Relaxed structures: Fm-3m TiN(100) on Cmcm Sr3Sn2O7(100)

4 cells of TiN(100) on 1 of Sr3Sn2O7(100), with [01-1] along [001]; the film is strained by −3.3% and −4.6% in the plane and +1.5% along its normal. The learned potential PET-MAD placed the film on the substrate, for up to three pairs of terminations. DFT then relaxed up to 6 Å on each side of the interface, with the rest of the substrate held and the rest of the film rigid, and the same atoms of each slab alone.

The interface (24 N, 28 O, 8 Sn, 12 Sr and 24 Ti atoms), relaxed in r2SCAN+rVV10:
96
Lattice="5.7091 0 0 0 5.7909 0 0 0 44.8" pbc="T T F"
O 1.438 1.78 6.65
O 4.27 4.007 6.65
Sr 4.271 1.554 6.87
Sr 1.43 4.234 6.872
O 5.701 0.005 8.394
O 2.845 5.782 8.408
Sn 1.426 1.437 8.648
Sn 4.282 4.35 8.649
O 0.005 2.9 8.958
O 2.86 2.887 8.966
O 1.421 1.052 10.668
Sr 4.281 1.466 10.679
Sr 1.431 4.325 10.677
O 4.282 4.738 10.668
O 0 2.896 12.389
O 2.854 2.896 12.389
Sn 1.427 1.442 12.684
Sn 4.282 4.349 12.684
O 0 0 12.927
O 2.854 0 12.927
Sr 4.282 1.51 14.499
Sr 1.427 4.281 14.499
O 1.427 1.758 14.711
O 4.282 4.033 14.711
O 4.282 1.137 16.883
O 1.427 4.654 16.883
Sr 1.427 1.386 17.094
Sr 4.282 4.405 17.094
O 0 2.896 18.667
O 2.854 2.896 18.667
Sn 4.282 1.453 18.909
Sn 1.427 4.338 18.909
O 0 0 19.205
O 2.854 0 19.205
Sr 1.458 1.436 20.891
O 4.255 1.81 20.944
O 1.4 3.982 20.944
Sr 4.312 4.356 20.891
O 0.132 0.14 22.799
O 2.987 5.655 22.799
Sn 4.269 1.473 22.966
Sn 1.414 4.321 22.966
O 2.711 2.759 23.218
O 5.565 3.036 23.218
Sr 1.325 1.377 24.738
Sr 4.18 4.418 24.738
O 4.351 1.232 25.094
O 1.496 4.565 25.094
Ti 4.337 1.427 27.04
Ti 1.482 4.373 27.04
N 0.066 2.897 27.335
N 2.921 2.904 27.335
N 0.067 0.008 27.412
N 2.921 0.002 27.412
Ti 1.497 1.462 27.669
Ti 4.352 4.339 27.669
N 4.348 1.456 29.54
N 1.494 4.346 29.54
Ti 0.067 0.006 29.615
Ti 2.922 0.004 29.615
N 1.495 1.454 29.607
Ti 0.067 2.9 29.625
Ti 2.922 2.901 29.625
N 4.35 4.347 29.608
Ti 1.495 1.454 31.679
Ti 4.349 1.451 31.737
Ti 4.349 4.347 31.679
Ti 1.495 4.35 31.737
N 0.068 0.005 31.763
N 2.922 0.005 31.763
N 0.068 2.901 31.76
N 2.922 2.901 31.76
Ti 0.067 0.006 33.909
Ti 2.922 0.006 33.909
N 1.495 1.452 33.88
N 4.35 1.452 33.88
Ti 0.067 2.901 33.909
Ti 2.922 2.901 33.909
N 1.495 4.347 33.88
N 4.35 4.347 33.88
N 0.066 0.004 36.036
N 2.921 0.004 36.036
Ti 1.492 1.451 36.016
Ti 4.346 1.451 36.016
N 0.066 2.899 36.036
N 2.921 2.899 36.036
Ti 1.492 4.347 36.016
Ti 4.346 4.347 36.016
Ti 0.067 0.004 38.055
Ti 2.921 0.004 38.055
Ti 0.067 2.899 38.055
Ti 2.921 2.899 38.055
N 1.494 1.453 38.283
N 4.348 1.453 38.283
N 1.494 4.348 38.283
N 4.348 4.348 38.283

The strained slab of Fm-3m TiN(100) alone (24 N and 24 Ti atoms), relaxed in r2SCAN+rVV10:
48
Lattice="5.7091 0 0 0 5.7909 0 0 0 24" pbc="T T F"
N 0.078 0.009 6.554
N 2.933 0.009 6.554
N 0.078 2.905 6.554
N 2.933 2.905 6.554
Ti 1.505 1.457 6.759
Ti 4.36 1.457 6.759
Ti 1.505 4.353 6.759
Ti 4.36 4.353 6.759
Ti 0.078 0.009 8.806
Ti 2.933 0.009 8.805
N 1.506 1.457 8.76
N 4.36 1.457 8.76
Ti 0.078 2.905 8.806
Ti 2.933 2.905 8.806
N 1.506 4.353 8.76
N 4.36 4.353 8.76
N 0.079 0.009 10.949
N 2.933 0.009 10.949
Ti 1.506 1.457 10.873
Ti 4.36 1.457 10.873
N 0.079 2.905 10.949
N 2.933 2.905 10.949
Ti 1.506 4.353 10.873
Ti 4.36 4.353 10.874
Ti 0.078 0.01 13.088
Ti 2.933 0.01 13.088
N 1.506 1.456 13.06
N 4.361 1.456 13.06
Ti 0.078 2.905 13.088
Ti 2.933 2.905 13.088
N 1.506 4.352 13.06
N 4.361 4.352 13.06
N 0.077 0.008 15.215
N 2.932 0.008 15.215
Ti 1.503 1.456 15.196
Ti 4.357 1.456 15.196
N 0.077 2.903 15.215
N 2.932 2.903 15.215
Ti 1.503 4.351 15.196
Ti 4.357 4.351 15.196
Ti 0.078 0.008 17.235
Ti 2.932 0.008 17.235
Ti 0.078 2.903 17.235
Ti 2.932 2.903 17.235
N 1.505 1.457 17.462
N 4.36 1.457 17.462
N 1.505 4.353 17.462
N 4.36 4.353 17.462
